Relaxed structures from a DFT study of BuSH adsorbed on bare RuO2(110)

They can include metastable forms and reference structures, such as a clean host or a free molecule. Learned potentials proposed many of the starting structures, and made any amorphous part.

A slab (C4H10O72Ru36S, net moment 7.4 μB), relaxed in vdW-DF2 with the first 36 atoms held:
123
Lattice="11.6063 0 0 -4.2956 10.7821 0 0 0 30.942" pbc="T T F"
O 0 0 5.157
O 8.956 1.797 5.157
O 6.306 3.593 5.157
O 3.655 5.391 5.157
O 1.006 7.188 5.157
O -1.644 8.985 5.157
O 2.441 0.748 6.425
Ru 4.477 0.898 6.425
Ru 10.28 0.898 6.425
O 6.514 1.049 6.425
O -0.208 2.545 6.425
Ru 1.828 2.695 6.425
Ru 7.63 2.695 6.425
O 3.865 2.846 6.425
O 8.747 4.342 6.425
Ru -0.822 4.493 6.425
Ru 4.981 4.493 6.425
O 1.214 4.642 6.425
O 6.097 6.139 6.425
Ru 2.331 6.29 6.425
Ru 8.134 6.29 6.425
O -1.436 6.44 6.425
O 3.447 7.936 6.425
Ru -0.32 8.086 6.425
Ru 5.483 8.086 6.425
O 7.519 8.237 6.425
O 0.797 9.732 6.425
Ru -2.969 9.883 6.425
Ru 2.833 9.883 6.425
O 4.869 10.034 6.425
O 0 0 7.691
O 8.956 1.797 7.691
O 6.306 3.593 7.691
O 3.655 5.391 7.691
O 1.006 7.188 7.691
O -1.644 8.985 7.691
O 4.475 0.896 8.368
O 1.826 2.693 8.368
O -0.823 4.493 8.371
O 8.136 6.29 8.376
O 5.486 8.087 8.37
O 2.83 9.883 8.367
Ru 3.15 1.796 9.622
Ru 0.501 3.595 9.614
Ru 9.443 5.406 9.639
Ru 6.826 7.175 9.634
Ru 4.16 8.983 9.612
Ru 1.506 10.781 9.619
Ru 11.605 -0.001 9.696
O 2.033 0.145 9.68
O 6.921 1.65 9.668
Ru 8.954 1.799 9.696
O -0.619 1.944 9.669
O 4.272 3.446 9.67
Ru 6.306 3.592 9.698
O 8.337 3.745 9.673
O 1.623 5.243 9.668
Ru 3.657 5.389 9.696
O 5.693 5.534 9.672
O -1.03 7.044 9.679
Ru 1.007 7.186 9.698
O 3.04 7.332 9.668
O 7.931 8.835 9.678
Ru -1.644 8.985 9.71
O 0.388 9.13 9.678
O 5.275 10.637 9.667
O 4.477 0.899 10.885
O 1.826 2.693 10.889
O -0.825 4.502 10.876
O 8.14 6.288 10.926
O 5.487 8.086 10.866
O 2.828 9.883 10.883
O 11.584 0.013 11.677
O 8.948 1.802 11.672
O 6.304 3.586 11.675
O 3.658 5.381 11.672
O 1.021 7.165 11.681
O -1.637 8.984 11.696
Ru 4.475 0.892 12.801
Ru 1.826 2.689 12.812
Ru -0.822 4.497 12.79
Ru 5.492 8.082 12.784
Ru 2.83 9.879 12.807
O 3.466 7.956 12.933
O 7.511 8.242 12.915
O 0.802 9.744 12.947
O 4.849 10.006 12.94
O 2.449 0.752 12.951
Ru 10.261 0.903 13.037
O 6.494 1.019 12.977
O -0.199 2.574 12.972
Ru 7.636 2.699 13.024
O 3.846 2.815 12.977
O 8.781 4.355 12.954
Ru 4.983 4.494 13.017
O 1.196 4.613 12.985
O 6.098 6.162 12.952
Ru 2.35 6.278 13.04
Ru 8.13 6.297 13.003
O -1.42 6.422 12.979
Ru -0.286 8.063 12.988
Ru -3.002 9.902 12.976
O 11.583 0.02 14.128
O 6.312 3.602 14.133
O 1.057 7.197 14.129
O 8.946 1.777 14.17
O 3.661 5.395 14.178
O -1.62 9.024 14.335
H 5.406 7.863 14.828
H -2.023 8.428 14.998
S 8.234 6.32 15.364
H 3.281 9.212 15.417
C 5.849 7.938 15.846
H 6.538 8.786 15.837
H 5.932 5.764 15.884
C 6.566 6.612 16.149
H 4.426 10.319 16.205
C 3.81 9.429 16.356
H 4.018 7.318 16.826
C 4.653 8.209 16.785
H 3.048 9.659 17.103
H 6.779 6.555 17.219
H 5.044 8.372 17.796
